Relaxed structures from a DFT study of tricarbonyl(1,3-cyclohexadiene)ruthenium adsorbed on hydroxylated monoclinic HfO2(-111), with 2.3 terminal OH and 2.3 bridging OH per nm²

They can include metastable forms and reference structures, such as a clean host or a free molecule. Learned potentials proposed many of the starting structures, and made any amorphous part.

A slab (C9H20Hf36O81Ru), relaxed in r2SCAN+rVV10 with the first 45 atoms held:
147
Lattice="11.8704 0 0 -4.9449 11.0328 0 0 0 32" pbc="T T F"
H 5.751 0.775 5.004
H 0.148 4.439 5
H 6.411 8.122 5.001
O 6.536 0.742 5.556
O 0.933 4.409 5.553
O 7.196 8.091 5.554
H 7.313 2.317 5.789
H 1.708 5.995 5.787
H -3.897 9.674 5.787
O 7.827 3.063 6.194
O 2.221 6.74 6.193
O -3.384 10.418 6.194
O 10.59 0.437 6.717
O 4.985 4.115 6.717
O -0.62 7.793 6.717
O 4.18 0.523 6.891
O -1.425 4.201 6.891
O 4.84 7.878 6.891
O 1.743 1.992 7.309
Hf 9.5 2.307 7.263
O 8.008 5.67 7.308
Hf 3.895 5.984 7.263
O 2.403 9.348 7.307
Hf -1.71 9.662 7.263
Hf 6.26 0.164 7.485
O 8.253 0.694 7.528
Hf 3.756 2.563 7.468
Hf 0.655 3.841 7.484
O 2.648 4.372 7.528
Hf -1.849 6.241 7.467
Hf 6.92 7.519 7.484
O -2.957 8.05 7.527
Hf 4.416 9.918 7.467
Hf 0.508 0.409 7.787
Hf 6.774 4.087 7.787
Hf 1.168 7.764 7.787
O 5.817 2.115 8.188
O 0.213 5.793 8.187
O 6.478 9.47 8.187
O -0.555 2.245 8.378
O 5.71 5.923 8.378
O 0.104 9.6 8.378
O 8.502 3.201 8.729
O 2.897 6.879 8.728
O -2.708 10.556 8.728
O 3.696 2.764 9.432
O -1.906 6.448 9.44
O 4.361 10.119 9.432
O 6.612 0.146 9.782
O 1.005 3.831 9.79
O 7.278 7.503 9.795
O 0.203 0.295 9.938
O 6.47 3.982 9.941
O 0.865 7.653 9.94
Hf 5.491 1.975 10.291
Hf -0.122 5.662 10.307
Hf 6.156 9.329 10.294
Hf -0.269 2.277 10.543
Hf 0.391 9.63 10.541
O 4.222 0.412 10.614
O -1.382 4.092 10.619
Hf 5.997 5.96 10.567
O 4.885 7.768 10.607
O 9.624 1.682 10.673
O 4.02 5.358 10.684
O -1.585 9.034 10.681
Hf 8.508 3.499 10.751
Hf 2.914 7.173 10.751
Hf -2.702 10.846 10.751
Hf 8.363 0.121 10.975
Hf 2.754 3.792 10.978
Hf -2.843 7.469 11.006
O 1.765 1.79 11.347
O 2.433 9.148 11.349
O 8.03 5.475 11.365
O 7.232 1.953 11.495
O 1.635 5.632 11.511
O -3.976 9.301 11.517
O 4.546 2.998 11.837
O 5.214 10.357 11.843
O -1.056 6.674 11.874
O -0.284 2.532 12.575
O 5.98 6.241 12.602
O 0.386 9.898 12.567
O 8.8 3.512 12.911
O 3.222 7.212 12.935
O -2.415 10.884 12.917
O 2.409 3.643 13.068
O -3.173 7.338 13.108
O 3.084 11.031 13.063
Hf 1.466 1.681 13.507
Hf 7.725 5.358 13.513
Hf 2.134 9.042 13.492
O 5.6 1.387 13.743
Hf 7.587 1.93 13.788
Hf 4.491 3.205 13.797
O -0.004 5.072 13.771
Hf 1.995 5.598 13.769
O 6.248 8.749 13.792
Hf -3.624 9.282 13.816
Hf 5.153 10.58 13.802
Hf -1.113 6.884 13.864
O 0.242 0.096 14.012
Hf -1.264 3.469 14.035
O 6.504 3.766 13.998
O 0.922 7.451 13.975
Hf -0.607 10.825 14.016
Hf 4.997 7.152 14.11
O 9.658 1.573 14.42
O 4.061 5.205 14.353
O -1.543 8.946 14.408
O 3.26 1.662 14.573
O -2.355 5.312 14.562
O 3.909 9.073 14.556
O 0.414 2.71 15.099
O 6.708 6.373 15.111
O 1.073 10.074 15.097
H 0.937 3.464 15.483
H 7.222 7.116 15.521
H 1.601 10.834 15.461
O 7.318 1.329 15.734
O 1.752 4.984 15.715
O -3.872 8.683 15.752
H 8.151 1.324 16.214
H 2.587 4.859 16.174
H -3.052 8.617 16.248
O -0.566 6.872 16.348
O 4.075 7.114 16.488
C 0.328 7.195 17.002
C 3.134 7.395 17.104
H 0.161 10.209 17.532
H 2.666 10.478 17.589
Ru 1.658 7.849 18.198
C 0.738 9.834 18.367
C 2.145 9.977 18.396
H -0.863 8.757 19.309
C 1.731 6.373 19.416
C 0.187 9.017 19.406
H 3.885 9.241 19.415
C 2.801 9.28 19.463
O 1.768 5.531 20.189
C 0.689 9.171 20.825
C 2.216 9.333 20.858
H 0.199 10.041 21.279
H 2.491 10.287 21.322
H 0.379 8.305 21.413
H 2.673 8.553 21.469

A slab (C9H20Hf36O81Ru), relaxed in r2SCAN+rVV10 with the first 45 atoms held:
147
Lattice="11.8704 0 0 -4.9449 11.0328 0 0 0 32" pbc="T T F"
H 5.751 0.775 5.004
H 0.148 4.439 5
H 6.411 8.122 5.001
O 6.536 0.742 5.556
O 0.933 4.409 5.553
O 7.196 8.091 5.554
H 7.313 2.317 5.789
H 1.708 5.995 5.787
H -3.897 9.674 5.787
O 7.827 3.063 6.194
O 2.221 6.74 6.193
O -3.384 10.418 6.194
O 10.59 0.437 6.717
O 4.985 4.115 6.717
O -0.62 7.793 6.717
O 4.18 0.523 6.891
O -1.425 4.201 6.891
O 4.84 7.878 6.891
O 1.743 1.992 7.309
Hf 9.5 2.307 7.263
O 8.008 5.67 7.308
Hf 3.895 5.984 7.263
O 2.403 9.348 7.307
Hf -1.71 9.662 7.263
Hf 6.26 0.164 7.485
O 8.253 0.694 7.528
Hf 3.756 2.563 7.468
Hf 0.655 3.841 7.484
O 2.648 4.372 7.528
Hf -1.849 6.241 7.467
Hf 6.92 7.519 7.484
O -2.957 8.05 7.527
Hf 4.416 9.918 7.467
Hf 0.508 0.409 7.787
Hf 6.774 4.087 7.787
Hf 1.168 7.764 7.787
O 5.817 2.115 8.188
O 0.213 5.793 8.187
O 6.478 9.47 8.187
O -0.555 2.245 8.378
O 5.71 5.923 8.378
O 0.104 9.6 8.378
O 8.502 3.201 8.729
O 2.897 6.879 8.728
O -2.708 10.556 8.728
O 3.697 2.765 9.432
O -1.906 6.448 9.44
O 4.361 10.119 9.432
O 6.613 0.147 9.783
O 1.005 3.831 9.789
O 7.278 7.502 9.795
O 0.203 0.295 9.938
O 6.471 3.982 9.941
O 0.865 7.652 9.94
Hf 5.491 1.976 10.292
Hf -0.121 5.662 10.306
Hf 6.156 9.329 10.294
Hf -0.269 2.277 10.543
Hf 0.391 9.63 10.54
O 4.222 0.412 10.613
O -1.382 4.092 10.618
Hf 5.997 5.96 10.568
O 4.885 7.768 10.607
O 9.625 1.683 10.674
O 4.021 5.358 10.683
O -1.586 9.034 10.681
Hf 8.508 3.499 10.752
Hf 2.914 7.172 10.751
Hf -2.702 10.847 10.751
Hf 8.363 0.121 10.975
Hf 2.754 3.791 10.977
Hf -2.843 7.469 11.005
O 1.765 1.791 11.347
O 2.434 9.147 11.347
O 8.03 5.474 11.366
O 7.233 1.954 11.496
O 1.635 5.631 11.512
O -3.976 9.301 11.517
O 4.548 3.001 11.838
O 5.214 10.356 11.843
O -1.056 6.674 11.874
O -0.283 2.535 12.575
O 5.979 6.238 12.604
O 0.384 9.897 12.564
O 8.801 3.514 12.913
O 3.224 7.209 12.932
O -2.415 10.885 12.917
O 2.413 3.644 13.067
O -3.174 7.338 13.107
O 3.085 11.03 13.063
Hf 1.466 1.681 13.508
Hf 7.727 5.358 13.514
Hf 2.134 9.041 13.489
O 5.599 1.389 13.741
Hf 7.588 1.929 13.791
Hf 4.492 3.205 13.798
O -0.004 5.072 13.774
Hf 1.994 5.598 13.767
O 6.249 8.749 13.795
Hf -3.624 9.283 13.815
Hf 5.153 10.579 13.802
Hf -1.112 6.886 13.862
O 0.242 0.096 14.009
Hf -1.264 3.468 14.036
O 6.506 3.766 14.003
O 0.923 7.449 13.974
Hf -0.606 10.825 14.017
Hf 4.997 7.152 14.112
O 9.657 1.572 14.419
O 4.06 5.209 14.367
O -1.543 8.946 14.402
O 3.26 1.663 14.572
O -2.352 5.315 14.567
O 3.908 9.07 14.554
O 0.413 2.707 15.099
O 6.712 6.373 15.111
O 1.075 10.068 15.084
H 0.94 3.46 15.481
H 7.226 7.116 15.521
H 1.595 10.833 15.452
O 7.311 1.314 15.73
O 1.753 4.962 15.709
O -3.865 8.687 15.754
H 2.598 4.833 16.149
H 8.135 1.28 16.224
H -3.04 8.623 16.241
O -0.556 6.956 16.362
O 4.15 7.163 16.524
C 0.344 7.152 17.055
C 3.239 7.315 17.22
H -0.306 10.091 17.339
H 2.161 10.228 17.451
C 1.589 9.735 18.229
Ru 1.71 7.509 18.324
C 0.142 10.159 18.333
H 5.043 0.182 18.622
H -1.505 8.839 18.871
C 1.875 5.71 18.972
C -0.622 9.283 19.336
O 1.943 4.634 19.355
C 2.31 9.34 19.399
H 3.361 9.555 19.546
C 0.263 8.182 19.883
H -0.99 9.887 20.174
C 1.602 8.493 20.286
H -0.246 7.413 20.457
H 2.085 8.041 21.143

A slab (C9H20Hf36O81Ru), relaxed in r2SCAN+rVV10 with the first 45 atoms held:
147
Lattice="11.8704 0 0 -4.9449 11.0328 0 0 0 32" pbc="T T F"
H 5.751 0.775 5.004
H 0.148 4.439 5
H 6.411 8.122 5.001
O 6.536 0.742 5.556
O 0.933 4.409 5.553
O 7.196 8.091 5.554
H 7.313 2.317 5.789
H 1.708 5.995 5.787
H -3.897 9.674 5.787
O 7.827 3.063 6.194
O 2.221 6.74 6.193
O -3.384 10.418 6.194
O 10.59 0.437 6.717
O 4.985 4.115 6.717
O -0.62 7.793 6.717
O 4.18 0.523 6.891
O -1.425 4.201 6.891
O 4.84 7.878 6.891
O 1.743 1.992 7.309
Hf 9.5 2.307 7.263
O 8.008 5.67 7.308
Hf 3.895 5.984 7.263
O 2.403 9.348 7.307
Hf -1.71 9.662 7.263
Hf 6.26 0.164 7.485
O 8.253 0.694 7.528
Hf 3.756 2.563 7.468
Hf 0.655 3.841 7.484
O 2.648 4.372 7.528
Hf -1.849 6.241 7.467
Hf 6.92 7.519 7.484
O -2.957 8.05 7.527
Hf 4.416 9.918 7.467
Hf 0.508 0.409 7.787
Hf 6.774 4.087 7.787
Hf 1.168 7.764 7.787
O 5.817 2.115 8.188
O 0.213 5.793 8.187
O 6.478 9.47 8.187
O -0.555 2.245 8.378
O 5.71 5.923 8.378
O 0.104 9.6 8.378
O 8.502 3.201 8.729
O 2.897 6.879 8.728
O -2.708 10.556 8.728
O 3.697 2.764 9.432
O -1.905 6.448 9.44
O 4.361 10.118 9.432
O 6.612 0.147 9.783
O 1.005 3.832 9.789
O 7.279 7.502 9.795
O 0.203 0.295 9.938
O 6.471 3.982 9.94
O 0.865 7.652 9.94
Hf 5.491 1.976 10.292
Hf -0.121 5.662 10.306
Hf 6.156 9.329 10.294
Hf -0.269 2.277 10.543
Hf 0.391 9.63 10.54
O 4.222 0.412 10.614
O -1.382 4.092 10.619
Hf 5.997 5.96 10.567
O 4.886 7.768 10.609
O 9.625 1.683 10.674
O 4.02 5.358 10.683
O -1.586 9.034 10.681
Hf 8.509 3.499 10.751
Hf 2.914 7.173 10.751
Hf -2.702 10.847 10.751
Hf 8.363 0.121 10.975
Hf 2.754 3.792 10.977
Hf -2.843 7.469 11.006
O 1.764 1.79 11.347
O 2.434 9.147 11.348
O 8.032 5.474 11.365
O 7.234 1.955 11.496
O 1.635 5.632 11.513
O -3.976 9.301 11.517
O 4.548 3.002 11.836
O 5.214 10.357 11.842
O -1.054 6.675 11.876
O -0.284 2.533 12.576
O 5.981 6.234 12.603
O 0.384 9.894 12.565
O 8.802 3.514 12.914
O 3.223 7.21 12.934
O -2.416 10.885 12.916
O 2.411 3.643 13.066
O -3.175 7.337 13.107
O 3.084 11.03 13.062
Hf 1.466 1.681 13.507
Hf 7.729 5.358 13.514
Hf 2.134 9.04 13.491
O 5.598 1.387 13.734
Hf 7.587 1.929 13.79
Hf 4.492 3.205 13.796
O -0.004 5.072 13.774
Hf 1.994 5.596 13.769
O 6.249 8.749 13.791
Hf -3.624 9.282 13.814
Hf 5.152 10.58 13.801
Hf -1.11 6.886 13.864
O 0.241 0.095 14.009
Hf -1.263 3.468 14.037
O 6.506 3.765 14.002
O 0.924 7.448 13.982
Hf -0.606 10.825 14.015
Hf 4.999 7.152 14.108
O 9.655 1.572 14.421
O 4.059 5.207 14.362
O -1.545 8.945 14.4
O 3.261 1.663 14.572
O -2.35 5.317 14.57
O 3.908 9.073 14.554
O 0.412 2.705 15.099
O 6.714 6.373 15.108
O 1.075 10.073 15.088
H 1.604 10.841 15.444
H 0.939 3.46 15.48
H 7.227 7.117 15.518
O 7.301 1.313 15.727
O 1.75 4.955 15.709
O -3.872 8.688 15.752
H 8.116 1.266 16.233
H 2.59 4.819 16.156
H -3.05 8.623 16.246
O -0.548 6.986 16.398
O 4.167 7.147 16.485
C 0.326 7.192 17.121
C 3.227 7.277 17.149
H 1.185 10.176 17.441
H 3.66 10.231 17.492
Ru 1.773 7.497 18.325
C 1.738 9.73 18.257
C 3.143 10.249 18.455
H 8.038 0.269 18.762
C 1.659 5.686 18.951
H 4.839 9.036 19.079
O 1.626 4.604 19.323
C 0.975 9.27 19.374
H -0.096 9.408 19.452
C 3.904 9.415 19.496
C 3.063 8.252 19.983
C 1.683 8.466 20.299
H 4.181 10.033 20.358
H 3.587 7.515 20.584
H 1.179 7.969 21.119

A slab (C9H20Hf36O81Ru), relaxed in r2SCAN+rVV10 with the first 45 atoms held:
147
Lattice="11.8704 0 0 -4.9449 11.0328 0 0 0 32" pbc="T T F"
H 5.751 0.775 5.004
H 0.148 4.439 5
H 6.411 8.122 5.001
O 6.536 0.742 5.556
O 0.933 4.409 5.553
O 7.196 8.091 5.554
H 7.313 2.317 5.789
H 1.708 5.995 5.787
H -3.897 9.674 5.787
O 7.827 3.063 6.194
O 2.221 6.74 6.193
O -3.384 10.418 6.194
O 10.59 0.437 6.717
O 4.985 4.115 6.717
O -0.62 7.793 6.717
O 4.18 0.523 6.891
O -1.425 4.201 6.891
O 4.84 7.878 6.891
O 1.743 1.992 7.309
Hf 9.5 2.307 7.263
O 8.008 5.67 7.308
Hf 3.895 5.984 7.263
O 2.403 9.348 7.307
Hf -1.71 9.662 7.263
Hf 6.26 0.164 7.485
O 8.253 0.694 7.528
Hf 3.756 2.563 7.468
Hf 0.655 3.841 7.484
O 2.648 4.372 7.528
Hf -1.849 6.241 7.467
Hf 6.92 7.519 7.484
O -2.957 8.05 7.527
Hf 4.416 9.918 7.467
Hf 0.508 0.409 7.787
Hf 6.774 4.087 7.787
Hf 1.168 7.764 7.787
O 5.817 2.115 8.188
O 0.213 5.793 8.187
O 6.478 9.47 8.187
O -0.555 2.245 8.378
O 5.71 5.923 8.378
O 0.104 9.6 8.378
O 8.502 3.201 8.729
O 2.897 6.879 8.728
O -2.708 10.556 8.728
O 3.698 2.771 9.439
O -1.903 6.443 9.434
O 4.358 10.12 9.432
O 6.611 0.15 9.788
O 1.014 3.826 9.793
O 7.273 7.503 9.786
O 0.206 0.299 9.938
O 6.469 3.979 9.941
O 0.866 7.652 9.94
Hf 5.484 1.984 10.305
Hf -0.108 5.652 10.296
Hf 6.151 9.33 10.292
Hf -0.266 2.278 10.545
Hf 0.392 9.632 10.543
O 4.222 0.412 10.615
O -1.379 4.091 10.613
Hf 5.994 5.957 10.56
O 4.882 7.769 10.611
O 9.626 1.682 10.673
Hf 8.512 3.496 10.748
O 4.02 5.357 10.685
O -1.586 9.035 10.673
Hf 2.909 7.17 10.755
Hf -2.7 10.848 10.751
Hf 8.36 0.121 10.978
Hf 2.764 3.79 11.003
Hf -2.848 7.473 10.979
O 8.035 5.474 11.347
O 1.77 1.791 11.36
O 2.43 9.148 11.354
O 7.236 1.956 11.503
O 1.635 5.627 11.515
O -3.98 9.301 11.507
O -1.051 6.679 11.846
O 5.213 10.361 11.842
O 4.547 2.994 11.869
O -0.282 2.535 12.576
O 5.98 6.232 12.591
O 0.378 9.895 12.572
O 8.816 3.523 12.913
O 3.207 7.207 12.936
O -2.413 10.858 12.91
O 2.424 3.654 13.105
O -3.17 7.34 13.076
O 3.082 11.029 13.067
Hf 1.466 1.67 13.507
Hf 7.736 5.36 13.489
Hf 2.128 9.042 13.503
O 5.599 1.39 13.772
Hf 7.588 1.931 13.791
O -0.004 5.071 13.754
Hf 1.994 5.606 13.807
Hf -1.106 6.886 13.807
O 6.254 8.752 13.776
Hf -3.622 9.277 13.797
Hf 5.153 10.577 13.8
Hf 4.488 3.201 13.857
O 0.245 0.09 14.013
Hf -1.258 3.47 14.037
O 6.519 3.773 13.983
O 0.904 7.451 14.002
Hf -0.605 10.817 14.035
Hf 4.996 7.159 14.089
O 9.666 1.571 14.412
O 4.063 5.245 14.407
O -1.547 8.921 14.419
O 3.912 9.061 14.542
O 3.241 1.622 14.553
O -2.341 5.341 14.577
O 0.417 2.71 15.105
O 6.748 6.387 15.063
O 1.076 10.066 15.1
H 7.252 7.159 15.442
H 0.936 3.458 15.499
H 1.597 10.816 15.491
O 7.354 1.321 15.737
O 1.71 5.026 15.747
O -3.878 8.657 15.741
H 8.206 1.206 16.17
H -3.044 8.613 16.218
O 4.902 3.066 16.312
H 2.512 4.98 16.274
O 4.621 7.306 16.629
H 8.186 3.496 16.83
C 5.172 3.817 17.145
H 7.985 5.941 17.074
C 4.999 6.528 17.398
C 8.382 3.911 17.822
H 9.47 4.011 17.916
C 7.76 5.283 17.904
H 7.369 2.097 18.447
Ru 5.602 5.089 18.464
C 7.82 2.979 18.905
C 7.532 5.897 19.174
H 7.631 6.963 19.34
C 4 5.023 19.53
H 8.622 2.619 19.561
C 6.783 3.688 19.751
O 3.053 4.949 20.168
C 7.004 5.039 20.169
H 6.226 3.057 20.436
H 6.688 5.419 21.132

A slab (C9H20Hf36O81Ru), relaxed in r2SCAN+rVV10 with the first 45 atoms held:
147
Lattice="11.8704 0 0 -4.9449 11.0328 0 0 0 32" pbc="T T F"
H 5.751 0.775 5.004
H 0.148 4.439 5
H 6.411 8.122 5.001
O 6.536 0.742 5.556
O 0.933 4.409 5.553
O 7.196 8.091 5.554
H 7.313 2.317 5.789
H 1.708 5.995 5.787
H -3.897 9.674 5.787
O 7.827 3.063 6.194
O 2.221 6.74 6.193
O -3.384 10.418 6.194
O 10.59 0.437 6.717
O 4.985 4.115 6.717
O -0.62 7.793 6.717
O 4.18 0.523 6.891
O -1.425 4.201 6.891
O 4.84 7.878 6.891
O 1.743 1.992 7.309
Hf 9.5 2.307 7.263
O 8.008 5.67 7.308
Hf 3.895 5.984 7.263
O 2.403 9.348 7.307
Hf -1.71 9.662 7.263
Hf 6.26 0.164 7.485
O 8.253 0.694 7.528
Hf 3.756 2.563 7.468
Hf 0.655 3.841 7.484
O 2.648 4.372 7.528
Hf -1.849 6.241 7.467
Hf 6.92 7.519 7.484
O -2.957 8.05 7.527
Hf 4.416 9.918 7.467
Hf 0.508 0.409 7.787
Hf 6.774 4.087 7.787
Hf 1.168 7.764 7.787
O 5.817 2.115 8.188
O 0.213 5.793 8.187
O 6.478 9.47 8.187
O -0.555 2.245 8.378
O 5.71 5.923 8.378
O 0.104 9.6 8.378
O 8.502 3.201 8.729
O 2.897 6.879 8.728
O -2.708 10.556 8.728
O 3.691 2.745 9.433
O -1.907 6.442 9.436
O 4.356 10.119 9.43
O 6.6 0.142 9.787
O 1.009 3.808 9.79
O 7.281 7.506 9.796
O 0.21 0.298 9.938
O 6.474 3.983 9.936
O 0.864 7.658 9.943
Hf 5.492 1.976 10.291
Hf -0.112 5.647 10.292
Hf 6.15 9.334 10.293
Hf 5.996 5.96 10.534
Hf -0.27 2.269 10.563
O -1.376 4.082 10.613
O 4.881 7.773 10.603
Hf 0.387 9.631 10.585
O 4.228 0.411 10.662
O 9.625 1.68 10.661
O 4.017 5.363 10.658
Hf 2.9 7.176 10.745
O -1.586 9.027 10.672
Hf 8.518 3.493 10.753
Hf -2.691 10.837 10.756
Hf 8.356 0.126 10.968
Hf 2.759 3.801 10.969
Hf -2.835 7.467 11
O 1.778 1.764 11.381
O 8.042 5.475 11.365
O 2.42 9.159 11.358
O 7.231 1.95 11.487
O 1.631 5.628 11.49
O -3.973 9.315 11.51
O 4.564 3.03 11.826
O 5.204 10.378 11.827
O -1.047 6.645 11.851
O -0.289 2.521 12.598
O 5.978 6.225 12.557
O 0.323 9.832 12.634
O 8.814 3.474 12.907
O 3.206 7.19 12.901
O 2.43 3.673 13.047
O -2.378 10.809 13.016
O 8.033 0 13.065
O -3.115 7.382 13.108
Hf 1.474 1.673 13.516
Hf 7.713 5.351 13.486
Hf 2.11 9.025 13.494
O 5.607 1.44 13.729
O 6.233 8.752 13.652
Hf 7.609 1.935 13.799
Hf 4.497 3.265 13.781
O 0.013 5.01 13.762
Hf 2.007 5.588 13.799
Hf -1.074 6.749 13.833
Hf -3.715 9.286 13.8
Hf 5.12 10.577 13.79
O 0.214 0.093 13.985
O 6.518 3.786 13.987
Hf 4.989 7.152 14.023
O 0.92 7.406 13.985
Hf -1.261 3.424 14.106
Hf -0.561 10.961 14.123
O 9.662 1.55 14.438
O 4.075 5.262 14.391
O 3.279 1.754 14.528
O 9.495 5.273 14.472
O 3.936 9.019 14.54
O -1.452 8.76 14.612
O 1.199 10.11 15.032
O 0.461 2.661 15.095
O 6.674 6.396 15.068
H 0.967 3.404 15.521
H 7.178 7.168 15.454
H 1.693 10.817 15.517
O 7.309 1.405 15.739
O 1.764 4.932 15.702
O 7.883 8.661 15.691
C -1.245 9.067 15.937
O -1.288 10.328 16.079
H 8.086 1.398 16.304
H 2.541 4.947 16.267
H -3.317 8.474 16.365
O -1.038 4.663 16.695
C -0.973 5.827 16.745
O 2.185 7.715 16.912
C 1.041 7.662 17.029
Ru -0.822 7.617 17.35
H 8.268 7 18.116
H -3.836 9.489 18.119
H -1.917 10.739 18.401
C -2.79 7.636 18.461
C -3.188 9.043 18.876
C -0.681 9.103 18.978
H 0.241 9.676 19.035
C -1.949 9.916 19.113
C -1.766 6.978 19.22
H -1.8 5.925 19.473
C -0.633 7.772 19.516
H -3.793 8.974 19.789
H 0.236 7.353 20.009
H -1.98 10.364 20.114
